Relaxed surfaces of Co8Pt (I4/mmm)

Miller indices refer to the conventional cell with roughly a = 7.6 Å, c = 3.5 Å. A slab's termination, or an adsorbate's site, needn't be the most stable one. Unless it was free, the lattice is the bulk crystal's, which may come from another functional.

A (001) slab (48 Co and 6 Pt atoms, net moment 94.6 μB), relaxed in r2SCAN:
54
Lattice="7.6131 0 0 0 7.6131 0 0 0 23.1105" pbc="T T F"
Pt 0 0 7.079
Co 2.569 0 7.202
Co 5.044 0 7.202
Co 2.497 2.497 7.161
Co 5.117 2.497 7.161
Co 0 2.569 7.202
Co 0 5.044 7.202
Co 2.497 5.117 7.161
Co 5.117 5.117 7.161
Co 3.807 1.235 8.894
Co 1.295 1.295 8.876
Co 6.318 1.295 8.876
Co 1.235 3.807 8.894
Pt 3.807 3.807 8.864
Co 6.378 3.807 8.894
Co 1.295 6.318 8.876
Co 6.318 6.318 8.876
Co 3.807 6.378 8.894
Pt 0 0 10.678
Co 2.575 0 10.669
Co 5.038 0 10.669
Co 2.494 2.494 10.663
Co 5.119 2.494 10.663
Co 0 2.575 10.669
Co 0 5.038 10.669
Co 2.494 5.119 10.663
Co 5.119 5.119 10.663
Co 3.807 1.232 12.442
Co 1.313 1.313 12.448
Co 6.3 1.313 12.448
Co 1.232 3.807 12.442
Pt 3.807 3.807 12.433
Co 6.381 3.807 12.442
Co 1.313 6.3 12.448
Co 6.3 6.3 12.448
Co 3.807 6.381 12.442
Pt 0 0 14.246
Co 2.571 0 14.216
Co 5.042 0 14.216
Co 2.511 2.511 14.234
Co 5.102 2.511 14.234
Co 0 2.571 14.216
Co 0 5.042 14.216
Co 2.511 5.102 14.234
Co 5.102 5.102 14.234
Co 3.807 1.238 15.909
Co 1.31 1.31 15.949
Co 6.303 1.31 15.949
Co 1.238 3.807 15.909
Co 6.376 3.807 15.909
Co 1.31 6.303 15.949
Co 6.303 6.303 15.949
Co 3.807 6.376 15.909
Pt 3.807 3.807 16.032
